Relaxed structures: P-62m TaN(10-10) on Fm-3m Cu(100)

5 cells of TaN(10-10) on 12 of Cu(100), with [1-21-6] along [01-2]; the film is strained by +2.5% and −1.1% in the plane and −0.3% along its normal. The learned potential PET-MAD placed the film on the substrate, for up to three pairs of terminations. DFT then relaxed up to 6 Å on each side of the interface, with the rest of the substrate held and the rest of the film rigid, and the same atoms of each slab alone.

The interface (84 Cu, 45 N and 45 Ta atoms), relaxed in r2SCAN+rVV10:
174
Lattice="2.5239 7.5718 0 -10.0957 0 0 0 0 38.4" pbc="T T F"
Cu -7.572 2.523 7.044
Cu -5.048 2.523 7.044
Cu -2.524 2.523 7.044
Cu 0 2.523 7.044
Cu -7.572 5.047 7.044
Cu -5.048 5.047 7.044
Cu -2.524 5.047 7.044
Cu 0 5.047 7.044
Cu -5.048 7.57 7.044
Cu -2.524 7.57 7.044
Cu 0 7.57 7.044
Cu 2.524 7.57 7.044
Cu -8.834 1.261 8.762
Cu -6.31 1.261 8.762
Cu -3.787 1.261 8.762
Cu -1.263 1.261 8.762
Cu -6.311 3.784 8.762
Cu -3.787 3.784 8.762
Cu -1.263 3.784 8.762
Cu 1.261 3.784 8.762
Cu -6.311 6.308 8.762
Cu -3.787 6.308 8.762
Cu -1.263 6.308 8.762
Cu 1.261 6.308 8.762
Cu -7.571 0.001 10.54
Cu -5.047 0.001 10.54
Cu -2.523 0.001 10.54
Cu 0.001 0.001 10.54
Cu -7.571 2.525 10.54
Cu -5.047 2.525 10.54
Cu -2.523 2.525 10.54
Cu 0.001 2.525 10.54
Cu -7.571 5.049 10.54
Cu -5.047 5.049 10.54
Cu -2.523 5.049 10.54
Cu 0.001 5.049 10.54
Cu -8.834 1.262 12.294
Cu -6.31 1.262 12.294
Cu -3.786 1.262 12.294
Cu -1.262 1.262 12.294
Cu -6.31 3.786 12.294
Cu -3.786 3.786 12.294
Cu -1.262 3.786 12.294
Cu 1.262 3.786 12.294
Cu -6.31 6.31 12.294
Cu -3.786 6.31 12.294
Cu -1.262 6.31 12.294
Cu 1.262 6.31 12.294
Cu -2.521 0.008 14.088
Cu -7.572 2.52 14.075
Cu -5.049 2.525 14.064
Cu -2.513 2.521 14.104
Cu -0.008 2.534 14.08
Cu -7.574 5.036 14.084
Cu -2.518 5.044 14.064
Cu -5.056 5.055 14.086
Cu 0.004 5.051 14.079
Cu -7.569 7.569 14.067
Cu -5.046 7.564 14.107
Cu -2.533 7.571 14.076
Cu -3.838 1.265 15.82
Cu -8.836 3.774 15.838
Cu -1.191 1.235 15.864
Cu -8.835 1.286 15.873
Cu -6.324 1.292 15.892
Cu -6.283 3.737 15.872
Cu -3.794 3.807 15.86
Cu -1.277 3.839 15.89
Cu -6.38 6.302 15.851
Cu -3.729 6.275 15.851
Cu -1.252 6.305 15.865
Cu 1.255 6.315 15.89
Cu -2.549 2.454 17.451
Cu -7.574 4.871 17.534
Cu -5.098 7.528 17.468
Cu -2.51 0.069 17.64
Cu 0.066 2.623 17.604
Cu -5.022 5.127 17.603
Cu -2.494 7.541 17.562
Cu -5.055 2.629 17.727
Cu -0.058 5.178 17.677
Cu -0.021 0.036 17.785
Cu -2.568 4.991 17.886
Cu -7.55 2.374 17.974
Ta -3.878 1.042 19.682
N -7.381 1.229 19.721
Ta -1.384 2.554 19.702
N -4.846 2.729 19.736
Ta 1.168 4.041 19.703
N -2.327 4.27 19.745
Ta -6.422 5.611 19.695
N 0.19 5.728 19.727
Ta -3.9 7.08 19.691
N -7.378 7.31 19.736
Ta -8.897 0.93 21.134
Ta -6.369 2.436 21.129
Ta -3.854 3.961 21.124
Ta -1.32 5.463 21.141
Ta 1.191 6.984 21.113
N -3.362 0.055 21.396
N -0.838 1.572 21.409
N -8.405 3.08 21.415
N -5.887 4.604 21.397
N -3.36 6.115 21.405
N -7.149 0.798 22.398
N -4.624 2.315 22.397
N -2.105 3.827 22.401
N 0.426 5.342 22.4
N -7.153 6.857 22.394
Ta -5.116 0.185 22.642
Ta -2.593 1.699 22.642
Ta -0.069 3.213 22.65
Ta -7.64 4.729 22.642
Ta -5.117 6.244 22.643
Ta -0.07 0.176 24.14
N -3.573 0.448 24.138
Ta -7.641 1.692 24.141
N -1.051 1.961 24.14
Ta -5.117 3.206 24.141
N -8.62 3.477 24.14
Ta -2.595 4.721 24.142
N -6.097 4.992 24.138
Ta -0.068 6.235 24.141
N -3.574 6.507 24.139
Ta -5.11 0.174 25.626
Ta -2.586 1.689 25.626
Ta -0.062 3.203 25.626
Ta -7.634 4.718 25.626
Ta -5.11 6.232 25.626
N -7.144 0.793 25.894
N -4.62 2.308 25.894
N -2.096 3.822 25.894
N 0.428 5.336 25.894
N -7.144 6.851 25.894
N -3.357 0.036 26.853
N -0.834 1.55 26.853
N -8.405 3.065 26.853
N -5.881 4.579 26.853
N -3.357 6.093 26.853
Ta -8.9 0.928 27.131
Ta -6.376 2.442 27.131
Ta -3.852 3.957 27.131
Ta -1.328 5.471 27.131
Ta 1.196 6.985 27.131
Ta -3.851 0.932 28.603
N -7.367 1.205 28.638
Ta -1.327 2.447 28.603
N -4.843 2.719 28.638
Ta 1.197 3.961 28.603
N -2.32 4.233 28.638
Ta -6.375 5.475 28.603
N 0.205 5.748 28.638
Ta -3.851 6.99 28.603
N -7.367 7.262 28.638
Ta -8.926 0.98 30.124
Ta -6.402 2.495 30.124
Ta -3.878 4.009 30.124
Ta -1.355 5.523 30.124
Ta 1.169 7.038 30.124
N -3.379 0.094 30.469
N -0.855 1.609 30.469
N -8.427 3.123 30.469
N -5.903 4.638 30.469
N -3.379 6.152 30.469
Ta -5.231 0.387 31.369
N -7.209 0.881 31.415
Ta -2.707 1.901 31.369
N -4.685 2.396 31.415
Ta -0.183 3.415 31.369
N -2.161 3.91 31.415
Ta -7.754 4.93 31.369
N 0.363 5.424 31.415
Ta -5.231 6.444 31.369
N -7.209 6.939 31.415

The strained slab of P-62m TaN(10-10) alone (45 N and 45 Ta atoms), relaxed in r2SCAN+rVV10:
90
Lattice="2.5239 7.5718 0 -10.0957 0 0 0 0 25.6" pbc="T T F"
Ta -3.905 1.005 6.956
N -7.345 1.16 7.041
Ta -1.38 2.52 6.955
N -4.821 2.675 7.041
Ta 1.144 4.034 6.955
N -2.297 4.189 7.041
Ta -6.428 5.548 6.955
N 0.227 5.703 7.041
Ta -3.904 7.063 6.956
N -7.345 7.218 7.041
Ta -8.891 0.908 8.403
Ta -6.367 2.422 8.403
Ta -3.843 3.937 8.403
Ta -1.319 5.451 8.403
Ta 1.205 6.965 8.403
N -3.376 0.082 8.653
N -0.852 1.597 8.653
N -8.424 3.111 8.653
N -5.9 4.625 8.653
N -3.376 6.14 8.653
N -7.156 0.805 9.697
N -4.632 2.319 9.697
N -2.108 3.833 9.697
N 0.416 5.348 9.697
N -7.156 6.862 9.697
Ta -5.121 0.185 9.927
Ta -2.597 1.699 9.927
Ta -0.073 3.213 9.927
Ta -7.645 4.728 9.927
Ta -5.121 6.242 9.927
Ta -0.075 0.182 11.433
N -3.579 0.452 11.42
Ta -7.646 1.696 11.433
N -1.055 1.966 11.42
Ta -5.122 3.21 11.433
N -8.626 3.48 11.42
Ta -2.598 4.725 11.433
N -6.102 4.995 11.42
Ta -0.074 6.239 11.433
N -3.579 6.509 11.42
Ta -5.114 0.176 12.912
Ta -2.59 1.69 12.912
Ta -0.066 3.204 12.912
Ta -7.638 4.719 12.912
Ta -5.114 6.233 12.912
N -7.147 0.794 13.181
N -4.623 2.309 13.181
N -2.099 3.823 13.181
N 0.425 5.338 13.181
N -7.147 6.852 13.181
N -3.361 0.037 14.14
N -0.837 1.552 14.14
N -8.409 3.066 14.14
N -5.885 4.58 14.14
N -3.361 6.095 14.14
Ta -8.903 0.929 14.418
Ta -6.379 2.444 14.418
Ta -3.855 3.958 14.418
Ta -1.331 5.472 14.418
Ta 1.192 6.987 14.418
Ta -3.854 0.934 15.89
N -7.371 1.206 15.925
Ta -1.33 2.448 15.89
N -4.847 2.72 15.925
Ta 1.194 3.962 15.89
N -2.323 4.235 15.925
Ta -6.378 5.477 15.89
N 0.201 5.749 15.925
Ta -3.854 6.991 15.89
N -7.371 7.263 15.925
Ta -8.93 0.982 17.411
Ta -6.406 2.496 17.411
Ta -3.882 4.01 17.411
Ta -1.358 5.525 17.411
Ta 1.166 7.039 17.411
N -3.382 0.096 17.756
N -0.858 1.61 17.756
N -8.43 3.124 17.756
N -5.906 4.639 17.756
N -3.382 6.153 17.756
Ta -5.234 0.388 18.656
N -7.212 0.883 18.701
Ta -2.71 1.902 18.656
N -4.688 2.397 18.701
Ta -0.186 3.417 18.656
N -2.164 3.911 18.701
Ta -7.758 4.931 18.656
N 0.36 5.426 18.701
Ta -5.234 6.445 18.656
N -7.212 6.94 18.701

The interface (84 Cu, 45 N and 45 Ta atoms), relaxed in r2SCAN+rVV10:
174
Lattice="2.5239 7.5718 0 -10.0957 0 0 0 0 38.4" pbc="T T F"
Cu -7.572 2.523 6.981
Cu -5.048 2.523 6.981
Cu -2.524 2.523 6.981
Cu 0 2.523 6.981
Cu -7.572 5.047 6.981
Cu -5.048 5.047 6.981
Cu -2.524 5.047 6.981
Cu 0 5.047 6.981
Cu -5.048 7.57 6.981
Cu -2.524 7.57 6.981
Cu 0 7.57 6.981
Cu 2.524 7.57 6.981
Cu -8.834 1.261 8.699
Cu -6.31 1.261 8.699
Cu -3.787 1.261 8.699
Cu -1.263 1.261 8.699
Cu -6.311 3.784 8.699
Cu -3.787 3.784 8.699
Cu -1.263 3.784 8.699
Cu 1.261 3.784 8.699
Cu -6.311 6.308 8.699
Cu -3.787 6.308 8.699
Cu -1.263 6.308 8.699
Cu 1.261 6.308 8.699
Cu -7.571 0.001 10.476
Cu -5.047 0.001 10.476
Cu -2.523 0.001 10.476
Cu 0.001 0.001 10.476
Cu -7.571 2.525 10.476
Cu -5.047 2.525 10.476
Cu -2.523 2.525 10.476
Cu 0.001 2.525 10.476
Cu -7.571 5.049 10.476
Cu -5.047 5.049 10.476
Cu -2.523 5.049 10.476
Cu 0.001 5.049 10.476
Cu -8.834 1.262 12.23
Cu -6.31 1.262 12.23
Cu -3.786 1.262 12.23
Cu -1.262 1.262 12.23
Cu -6.31 3.786 12.23
Cu -3.786 3.786 12.23
Cu -1.262 3.786 12.23
Cu 1.262 3.786 12.23
Cu -6.31 6.31 12.23
Cu -3.786 6.31 12.23
Cu -1.262 6.31 12.23
Cu 1.262 6.31 12.23
Cu -2.516 0.003 14.038
Cu -0.005 0.007 14.034
Cu -7.576 2.527 14.04
Cu -5.056 2.524 14.028
Cu -2.539 2.519 13.993
Cu 0.006 2.528 13.996
Cu -7.578 5.048 13.986
Cu -5.032 5.049 14.018
Cu -2.531 5.05 14.04
Cu -0.011 5.051 14.015
Cu -5.064 7.571 14.008
Cu -2.525 7.57 13.992
Cu -6.304 1.212 15.776
Cu -8.844 1.274 15.795
Cu -3.812 1.252 15.837
Cu -1.285 1.335 15.784
Cu -3.763 3.727 15.8
Cu -6.335 3.849 15.758
Cu -1.258 3.76 15.779
Cu 1.218 3.801 15.832
Cu -6.307 6.303 15.814
Cu -3.811 6.345 15.814
Cu -1.282 6.344 15.777
Cu 1.293 6.252 15.777
Cu -7.503 2.532 17.392
Cu -2.473 4.995 17.414
Cu -7.561 7.566 17.448
Cu 0.088 7.57 17.415
Cu -5.107 2.538 17.518
Cu -5.026 5.04 17.487
Cu -0.106 2.576 17.635
Cu -0.078 5.119 17.617
Cu -5.174 0.013 17.702
Cu -7.679 0.061 17.758
Cu -7.711 5.044 17.789
Cu -2.702 2.47 17.92
Ta -0.913 0.815 19.639
Ta -5.954 3.827 19.633
Ta -0.889 6.829 19.634
Ta -8.45 2.291 19.654
Ta -3.421 5.356 19.654
N -2.883 1.417 19.788
N -0.351 2.863 19.78
N -7.923 4.42 19.785
N -5.407 5.917 19.814
N -2.875 7.422 19.78
N -9.198 0.588 20.731
N -6.643 2.109 20.722
N -4.141 3.632 20.724
N -1.612 5.129 20.727
N 0.922 6.659 20.715
Ta -7.174 0.002 21.004
Ta -4.631 1.516 21.003
Ta -2.12 3.032 21.017
Ta 0.409 4.547 20.992
Ta -7.156 6.056 21.021
N -5.619 0.259 22.498
Ta 0.409 1.498 22.495
N -3.098 1.772 22.504
Ta -7.156 3.012 22.49
N -0.571 3.287 22.499
Ta -4.639 4.528 22.495
N -8.144 4.8 22.5
Ta -2.111 6.042 22.492
N -5.624 6.316 22.512
Ta 0.413 7.555 22.489
Ta -4.639 1.504 23.987
Ta -2.113 3.018 23.989
Ta 0.41 4.532 23.984
Ta -7.163 6.047 23.992
Ta -4.637 7.561 23.988
N -9.191 0.612 24.26
N -6.667 2.127 24.258
N -4.143 3.64 24.259
N -1.619 5.156 24.257
N 0.903 6.669 24.257
N -2.883 1.367 25.216
N -0.359 2.881 25.216
N -7.931 4.396 25.216
N -5.407 5.91 25.216
N -2.883 7.424 25.216
Ta -0.85 0.748 25.484
Ta -8.422 2.262 25.484
Ta -5.898 3.776 25.484
Ta -3.374 5.291 25.484
Ta -0.85 6.805 25.484
Ta -5.905 0.763 26.966
N -9.409 1.016 26.992
Ta -3.381 2.277 26.966
N -6.885 2.53 26.992
Ta -0.857 3.792 26.966
N -4.361 4.044 26.992
Ta 1.667 5.306 26.966
N -1.837 5.559 26.992
Ta -5.905 6.82 26.966
N 0.687 7.073 26.992
Ta -0.86 0.766 28.478
Ta -8.431 2.281 28.478
Ta -5.907 3.795 28.478
Ta -3.384 5.309 28.478
Ta -0.86 6.824 28.478
N -2.895 1.394 28.7
N -0.371 2.909 28.7
N -7.943 4.423 28.7
N -5.419 5.937 28.7
N -2.895 7.452 28.7
N -9.219 0.662 29.784
N -6.695 2.176 29.784
N -4.171 3.69 29.784
N -1.647 5.205 29.784
N 0.877 6.719 29.784
Ta -4.622 1.475 30.007
Ta -2.098 2.989 30.007
Ta 0.426 4.503 30.007
Ta -7.146 6.018 30.007
Ta -4.622 7.532 30.007
N -5.571 0.169 31.353
N -3.047 1.684 31.353
N -0.523 3.198 31.353
N -8.095 4.712 31.353
N -5.571 6.227 31.353
Ta -2.148 0.031 31.498
Ta 0.376 1.545 31.498
Ta -7.196 3.06 31.498
Ta -4.672 4.574 31.498
Ta -2.148 6.088 31.498

The strained slab of P-62m TaN(10-10) alone (45 N and 45 Ta atoms), relaxed in r2SCAN+rVV10:
90
Lattice="2.5239 7.5718 0 -10.0957 0 0 0 0 25.6" pbc="T T F"
Ta -0.929 0.865 6.897
Ta -8.501 2.379 6.897
Ta -5.977 3.893 6.897
Ta -3.453 5.408 6.897
Ta -0.929 6.922 6.897
N -2.916 1.355 7.021
N -0.392 2.869 7.021
N -7.964 4.383 7.021
N -5.44 5.898 7.021
N -2.916 7.412 7.021
N -9.195 0.595 7.862
N -6.671 2.11 7.862
N -4.147 3.624 7.862
N -1.623 5.138 7.862
N 0.901 6.653 7.862
Ta -7.191 0.002 8.229
Ta -4.667 1.516 8.229
Ta -2.143 3.031 8.229
Ta 0.381 4.545 8.229
Ta -7.191 6.06 8.229
N -5.643 0.263 9.717
Ta 0.39 1.504 9.678
N -3.119 1.777 9.717
Ta -7.182 3.018 9.678
N -0.595 3.292 9.717
Ta -4.658 4.532 9.678
N -8.167 4.806 9.717
Ta -2.134 6.047 9.678
N -5.643 6.32 9.717
Ta 0.39 7.561 9.678
Ta -7.19 0.006 11.202
Ta -4.666 1.52 11.202
Ta -2.142 3.035 11.202
Ta 0.382 4.549 11.202
Ta -7.19 6.063 11.202
N -9.219 0.63 11.453
N -6.695 2.145 11.453
N -4.171 3.659 11.453
N -1.647 5.173 11.453
N 0.877 6.688 11.453
N -2.909 1.384 12.421
N -0.385 2.898 12.421
N -7.957 4.413 12.421
N -5.433 5.927 12.421
N -2.909 7.441 12.421
Ta -0.876 0.765 12.688
Ta -8.448 2.279 12.688
Ta -5.924 3.793 12.688
Ta -3.4 5.308 12.688
Ta -0.876 6.822 12.688
Ta -5.931 0.78 14.171
N -9.435 1.033 14.197
Ta -3.407 2.295 14.171
N -6.911 2.547 14.197
Ta -0.883 3.809 14.171
N -4.387 4.062 14.197
Ta 1.641 5.323 14.171
N -1.863 5.576 14.197
Ta -5.931 6.838 14.171
N 0.661 7.09 14.197
Ta -0.886 0.783 15.683
Ta -8.457 2.298 15.683
Ta -5.934 3.812 15.683
Ta -3.41 5.326 15.683
Ta -0.886 6.841 15.683
N -2.921 1.411 15.905
N -0.397 2.926 15.905
N -7.969 4.44 15.905
N -5.445 5.954 15.905
N -2.921 7.469 15.905
N -9.245 0.679 16.989
N -6.721 2.193 16.989
N -4.197 3.708 16.989
N -1.673 5.222 16.989
N 0.851 6.736 16.989
Ta -4.648 1.492 17.212
Ta -2.124 3.006 17.212
Ta 0.4 4.52 17.212
Ta -7.172 6.035 17.212
Ta -4.648 7.549 17.212
N -5.597 0.186 18.558
N -3.073 1.701 18.558
N -0.55 3.215 18.558
N -8.121 4.73 18.558
N -5.597 6.244 18.558
Ta -2.174 0.048 18.703
Ta 0.35 1.562 18.703
Ta -7.222 3.077 18.703
Ta -4.698 4.591 18.703
Ta -2.174 6.106 18.703

The interface (84 Cu, 45 N and 45 Ta atoms), relaxed in r2SCAN+rVV10:
174
Lattice="2.5239 7.5718 0 -10.0957 0 0 0 0 38.4" pbc="T T F"
Cu -7.572 2.523 6.839
Cu -5.048 2.523 6.839
Cu -2.524 2.523 6.839
Cu 0 2.523 6.839
Cu -7.572 5.047 6.839
Cu -5.048 5.047 6.839
Cu -2.524 5.047 6.839
Cu 0 5.047 6.839
Cu -5.048 7.57 6.839
Cu -2.524 7.57 6.839
Cu 0 7.57 6.839
Cu 2.524 7.57 6.839
Cu -8.834 1.261 8.557
Cu -6.31 1.261 8.557
Cu -3.787 1.261 8.557
Cu -1.263 1.261 8.557
Cu -6.311 3.784 8.557
Cu -3.787 3.784 8.557
Cu -1.263 3.784 8.557
Cu 1.261 3.784 8.557
Cu -6.311 6.308 8.557
Cu -3.787 6.308 8.557
Cu -1.263 6.308 8.557
Cu 1.261 6.308 8.557
Cu -7.571 0.001 10.335
Cu -5.047 0.001 10.335
Cu -2.523 0.001 10.335
Cu 0.001 0.001 10.335
Cu -7.571 2.525 10.335
Cu -5.047 2.525 10.335
Cu -2.523 2.525 10.335
Cu 0.001 2.525 10.335
Cu -7.571 5.049 10.335
Cu -5.047 5.049 10.335
Cu -2.523 5.049 10.335
Cu 0.001 5.049 10.335
Cu -8.834 1.262 12.089
Cu -6.31 1.262 12.089
Cu -3.786 1.262 12.089
Cu -1.262 1.262 12.089
Cu -6.31 3.786 12.089
Cu -3.786 3.786 12.089
Cu -1.262 3.786 12.089
Cu 1.262 3.786 12.089
Cu -6.31 6.31 12.089
Cu -3.786 6.31 12.089
Cu -1.262 6.31 12.089
Cu 1.262 6.31 12.089
Cu -5.044 2.512 13.845
Cu -5.044 0 13.894
Cu -2.525 0.004 13.88
Cu -7.593 2.513 13.86
Cu -2.524 2.525 13.87
Cu -0.005 2.512 13.886
Cu -7.577 5.045 13.889
Cu 0.012 5.04 13.866
Cu -5.041 5.065 13.87
Cu -2.537 5.061 13.869
Cu -5.047 7.554 13.875
Cu 2.504 7.559 13.88
Cu -6.354 1.267 15.621
Cu -6.285 3.746 15.575
Cu -1.292 3.814 15.603
Cu -1.242 6.308 15.644
Cu -8.852 1.231 15.656
Cu -1.284 1.232 15.692
Cu -3.78 1.322 15.656
Cu -8.816 3.742 15.671
Cu -3.815 3.813 15.658
Cu -6.324 6.309 15.661
Cu -3.747 6.28 15.717
Cu 1.231 6.286 15.7
Cu -7.575 0.014 17.343
Cu -4.94 0.023 17.31
Cu 0.008 2.477 17.344
Cu -2.512 2.656 17.349
Cu -7.448 4.858 17.327
Cu -5.255 2.534 17.4
Cu -0.112 5.018 17.358
Cu -5.061 5.051 17.456
Cu 2.425 7.52 17.5
Cu -2.568 0.129 17.619
Cu -7.827 2.548 18.249
Cu -2.756 5.384 18.178
N -7.998 0.64 19.21
N -2.954 3.632 19.185
N -5.533 2.153 19.276
N -0.473 5.158 19.257
N 2.057 6.715 19.252
Ta -6.114 6.243 19.55
Ta -6.068 0.155 19.589
Ta -3.602 1.685 19.567
Ta -1.018 3.195 19.574
Ta 1.474 4.735 19.601
Ta -1.015 0.127 20.901
Ta -8.595 1.627 20.885
Ta -6.065 3.156 20.902
Ta -3.547 4.651 20.869
Ta -1.023 6.171 20.887
N -4.513 0.38 21.02
N -2.001 1.904 20.994
N 0.532 3.408 21.03
N -7.038 4.942 21.007
N -4.528 6.433 21.005
Ta -6.064 0.118 22.483
Ta -3.539 1.635 22.475
Ta -1.017 3.148 22.48
Ta 1.509 4.666 22.486
Ta -6.062 6.179 22.474
N -8.101 0.765 22.692
N -5.585 2.276 22.695
N -3.055 3.796 22.685
N -0.539 5.306 22.691
N 1.991 6.822 22.697
N -1.784 1.501 23.696
N 0.739 3.014 23.701
N -6.828 4.531 23.698
N -4.309 6.043 23.698
N -1.784 7.559 23.7
Ta 0.247 0.882 23.936
Ta -7.327 2.398 23.941
Ta -4.8 3.91 23.935
Ta -2.279 5.426 23.937
Ta 0.245 6.942 23.938
Ta -4.808 0.888 25.438
N -8.315 1.16 25.439
Ta -2.284 2.403 25.438
N -5.791 2.674 25.439
Ta 0.24 3.917 25.438
N -3.267 4.189 25.439
Ta -7.332 5.431 25.438
N -0.743 5.703 25.439
Ta -4.808 6.946 25.438
N 1.78 7.217 25.439
Ta 0.241 0.892 26.945
Ta -7.331 2.407 26.945
Ta -4.807 3.921 26.945
Ta -2.283 5.435 26.945
Ta 0.241 6.95 26.945
N -4.315 0.001 27.186
N -1.792 1.516 27.186
N 0.732 3.03 27.186
N -6.839 4.545 27.186
N -4.315 6.059 27.186
N -8.112 0.772 28.209
N -5.588 2.286 28.209
N -3.064 3.801 28.209
N -0.54 5.315 28.209
N 1.984 6.829 28.209
Ta -6.071 0.133 28.41
Ta -3.547 1.647 28.41
Ta -1.023 3.161 28.41
Ta 1.501 4.676 28.41
Ta -6.071 6.19 28.41
N -4.527 0.406 29.911
N -2.003 1.92 29.911
N 0.521 3.435 29.911
N -7.051 4.949 29.911
N -4.527 6.463 29.911
Ta -1.03 0.146 29.996
Ta -8.601 1.661 29.996
Ta -6.078 3.175 29.996
Ta -3.554 4.689 29.996
Ta -1.03 6.204 29.996
Ta -6.167 0.332 31.261
Ta -3.643 1.846 31.261
Ta -1.119 3.36 31.261
Ta 1.405 4.875 31.261
Ta -6.167 6.389 31.261
N -8.091 0.681 31.656
N -5.567 2.195 31.656
N -3.043 3.71 31.656
N -0.519 5.224 31.656
N 2.005 6.739 31.656

The strained slab of P-62m TaN(10-10) alone (45 N and 45 Ta atoms), relaxed in r2SCAN+rVV10:
90
Lattice="2.5239 7.5718 0 -10.0957 0 0 0 0 25.6" pbc="T T F"
N -8.02 0.476 6.501
N -5.495 1.991 6.501
N -2.971 3.505 6.501
N -0.448 5.019 6.501
N 2.076 6.534 6.501
Ta -6.16 0.244 7.006
Ta -3.636 1.758 7.006
Ta -1.112 3.272 7.006
Ta 1.412 4.787 7.006
Ta -6.159 6.301 7.006
Ta -1.018 0.06 8.213
Ta -8.59 1.575 8.213
Ta -6.066 3.089 8.213
Ta -3.542 4.603 8.213
Ta -1.019 6.118 8.213
N -4.52 0.308 8.394
N -1.996 1.823 8.394
N 0.528 3.337 8.394
N -7.044 4.851 8.394
N -4.52 6.366 8.394
Ta -6.079 0.066 9.851
Ta -3.555 1.58 9.851
Ta -1.031 3.095 9.851
Ta 1.493 4.609 9.851
Ta -6.079 6.123 9.851
N -8.128 0.733 10.031
N -5.604 2.247 10.031
N -3.08 3.761 10.031
N -0.556 5.276 10.031
N 1.968 6.79 10.031
N -1.798 1.452 11.062
N 0.725 2.966 11.062
N -6.846 4.481 11.062
N -4.322 5.995 11.062
N -1.798 7.509 11.062
Ta 0.231 0.838 11.298
Ta -7.341 2.352 11.298
Ta -4.817 3.867 11.298
Ta -2.293 5.381 11.298
Ta 0.231 6.896 11.298
Ta -4.823 0.843 12.8
N -8.331 1.115 12.801
Ta -2.299 2.357 12.8
N -5.807 2.629 12.801
Ta 0.224 3.872 12.8
N -3.283 4.143 12.801
Ta -7.347 5.386 12.8
N -0.759 5.658 12.801
Ta -4.823 6.901 12.8
N 1.765 7.172 12.801
Ta 0.226 0.847 14.306
Ta -7.346 2.361 14.306
Ta -4.822 3.876 14.306
Ta -2.298 5.39 14.306
Ta 0.226 6.905 14.306
N -1.807 1.471 14.548
N 0.717 2.985 14.548
N -6.855 4.5 14.548
N -4.331 6.014 14.548
N -1.807 7.528 14.548
N -8.128 0.727 15.571
N -5.604 2.241 15.571
N -3.08 3.756 15.571
N -0.556 5.27 15.571
N 1.968 6.784 15.571
Ta -6.086 0.087 15.772
Ta -3.562 1.602 15.772
Ta -1.038 3.116 15.772
Ta 1.486 4.631 15.772
Ta -6.086 6.145 15.772
N -4.542 0.361 17.273
N -2.018 1.875 17.273
N 0.506 3.39 17.273
N -7.066 4.904 17.273
N -4.542 6.418 17.273
Ta -1.045 0.101 17.358
Ta -8.617 1.615 17.358
Ta -6.093 3.13 17.358
Ta -3.569 4.644 17.358
Ta -1.045 6.159 17.358
Ta -6.182 0.287 18.623
Ta -3.659 1.801 18.623
Ta -1.135 3.315 18.623
Ta 1.389 4.83 18.623
Ta -6.182 6.344 18.623
N -8.107 0.636 19.018
N -5.583 2.15 19.018
N -3.059 3.665 19.018
N -0.535 5.179 19.018
N 1.989 6.693 19.018
